Relaxed structures: In2Se3-oct on antimonene

In the stack, the two sheets are strained by up to about 3% to share a cell.

The stack (In14Sb14Se21), relaxed in r2SCAN+rVV10:
49
Lattice="10.7212 0 0 5.3606 9.2848 0 0 0 25.9136" pbc="T T F"
Sb 0.006 0.007 6.989
Sb 3.817 1.324 6.992
Sb 7.665 2.63 6.987
Sb 11.466 3.981 6.994
Sb 4.599 5.317 6.984
Sb 8.432 6.64 7.002
Sb 12.257 7.952 7.003
Sb 6.114 0.88 8.636
Sb 3.055 3.551 8.619
Sb 6.901 4.847 8.618
Sb 14.566 7.526 8.641
Sb 9.954 2.203 8.65
Sb 10.724 6.189 8.655
Sb 7.651 8.846 8.65
Se 0.306 0.17 12.159
Se 7.216 1.505 12.175
Se 3.38 2.807 12.191
Se 10.264 4.152 12.161
Se 6.425 5.488 12.191
Se 13.316 6.794 12.17
Se 9.504 8.128 12.16
In 2.605 0.6 13.492
In 9.507 1.94 13.489
In 5.676 3.262 13.503
In 12.559 4.591 13.494
In 8.74 5.919 13.493
In 4.897 7.252 13.494
In 11.795 8.572 13.491
Se 4.907 1.051 15.161
Se 11.798 2.38 15.157
Se 7.971 3.708 15.159
Se 4.139 5.033 15.16
Se 11.032 6.36 15.162
Se 7.206 7.686 15.16
Se 14.095 9.011 15.157
In 4.907 1.053 17.681
In 11.796 2.383 17.679
In 7.968 3.71 17.68
In 4.137 5.035 17.679
In 11.03 6.362 17.682
In 7.204 7.689 17.681
In 14.094 9.012 17.679
Se 0.309 0.171 18.901
Se 7.204 1.497 18.902
Se 3.372 2.821 18.901
Se 10.265 4.15 18.903
Se 6.435 5.477 18.901
Se 13.327 6.802 18.903
Se 9.499 8.129 18.905
